Relaxed surfaces of ZrB (R-3m)

Miller indices refer to the conventional cell with roughly a = 3.2 Å, c = 19.0 Å. A slab's termination, or an adsorbate's site, needn't be the most stable one. Unless it was free, the lattice is the bulk crystal's, which may come from another functional.

A (0001) slab with O added as an adsorbate (B16OZr16), relaxed in r2SCAN with the first 16 atoms held:
33
Lattice="6.3834 0 0 -3.1917 5.5282 0 0 0 24.7503" pbc="T T F"
Zr 0 0 6.294
Zr 3.192 0 6.294
Zr -1.596 2.764 6.294
Zr 1.596 2.764 6.294
B 1.596 0.921 7.985
B 4.788 0.921 7.985
B 0 1.843 7.979
B 3.192 1.843 7.979
B 0 3.685 7.985
B 3.192 3.685 7.985
B -1.596 4.607 7.979
B 1.596 4.607 7.979
Zr 0 0 9.696
Zr 3.192 0 9.696
Zr -1.596 2.764 9.696
Zr 1.596 2.764 9.696
Zr -0.008 1.847 12.549
Zr 3.199 1.847 12.549
Zr -1.596 4.598 12.549
Zr 1.596 4.607 12.556
B 1.596 0.921 14.219
B 0.009 0.005 14.275
B 3.182 0.005 14.275
B 4.787 0.925 14.268
B -1.596 2.764 14.334
B 1.596 2.754 14.275
B -0.004 3.683 14.268
B 3.195 3.683 14.268
Zr 1.595 4.607 15.901
Zr 0.05 1.813 16.029
Zr 3.141 1.814 16.029
Zr -1.596 4.665 16.029
O 1.595 0.921 17.159

A (0001) slab with H added as an adsorbate (B16HZr16), relaxed in r2SCAN with the first 16 atoms held:
33
Lattice="6.3834 0 0 -3.1917 5.5282 0 0 0 24.7503" pbc="T T F"
Zr 0 0 6.294
Zr 3.192 0 6.294
Zr -1.596 2.764 6.294
Zr 1.596 2.764 6.294
B 1.596 0.921 7.985
B 4.788 0.921 7.985
B 0 1.843 7.979
B 3.192 1.843 7.979
B 0 3.685 7.985
B 3.192 3.685 7.985
B -1.596 4.607 7.979
B 1.596 4.607 7.979
Zr 0 0 9.696
Zr 3.192 0 9.696
Zr -1.596 2.764 9.696
Zr 1.596 2.764 9.696
Zr 0.002 1.847 12.572
Zr 3.198 1.847 12.572
Zr -1.591 4.607 12.572
Zr 1.6 4.609 12.569
B 0.006 0.004 14.29
B 3.195 0.004 14.29
B 1.6 0.924 14.267
B 4.793 0.925 14.285
B -1.591 2.767 14.297
B 1.601 2.765 14.29
B 0.003 3.687 14.285
B 3.198 3.688 14.285
Zr 0.018 1.838 15.982
Zr 3.184 1.838 15.982
Zr -1.592 4.625 15.982
Zr 1.601 4.61 15.966
H 1.602 0.925 17.097

A (0001) slab with N added as an adsorbate (B16NZr16), relaxed in r2SCAN with the first 16 atoms held:
33
Lattice="6.3834 0 0 -3.1917 5.5282 0 0 0 24.7503" pbc="T T F"
Zr 0 0 6.294
Zr 3.192 0 6.294
Zr -1.596 2.764 6.294
Zr 1.596 2.764 6.294
B 1.596 0.921 7.985
B 4.788 0.921 7.985
B 0 1.843 7.979
B 3.192 1.843 7.979
B 0 3.685 7.985
B 3.192 3.685 7.985
B -1.596 4.607 7.979
B 1.596 4.607 7.979
Zr 0 0 9.696
Zr 3.192 0 9.696
Zr -1.596 2.764 9.696
Zr 1.596 2.764 9.696
Zr -0.009 1.848 12.539
Zr 3.201 1.848 12.539
Zr -1.596 4.596 12.539
Zr 1.596 4.607 12.55
B 1.596 0.921 14.176
B 0.005 0.003 14.265
B 3.187 0.003 14.265
B 4.788 0.921 14.257
B -1.596 2.764 14.296
B 1.596 2.759 14.265
B 0.001 3.686 14.257
B 3.191 3.686 14.257
Zr 1.596 4.607 15.916
Zr 0.051 1.813 16.034
Zr 3.141 1.813 16.034
Zr -1.596 4.666 16.034
N 1.596 0.921 17.091

A (0001) slab with OH added as an adsorbate (B12HOZr12), relaxed in RPBE with the first 15 atoms held:
26
Lattice="0 5.5618 0 -4.8166 2.7809 0 0 0 24.7897" pbc="T T F"
Zr 0 0 6.286
Zr -1.606 2.781 6.286
Zr -3.211 5.562 6.286
B -1.606 0.927 7.981
B -3.211 1.854 7.976
B 0 1.854 7.976
B -3.211 3.708 7.981
B 0 3.708 7.981
B -1.606 4.635 7.976
Zr 0 0 9.698
Zr -1.606 2.781 9.698
Zr -3.211 5.562 9.698
Zr -3.211 1.854 12.592
Zr 0 1.854 12.592
Zr -1.606 4.635 12.592
B -0.002 0.001 14.317
B -1.606 0.927 14.288
B -1.606 2.779 14.317
B -3.211 3.708 14.305
B 0 3.708 14.305
B -3.209 5.563 14.317
Zr -3.179 1.835 16.005
Zr -0.032 1.835 16.005
Zr -1.606 4.672 16.005
O -1.606 0.927 17.41
H -1.606 0.927 18.379
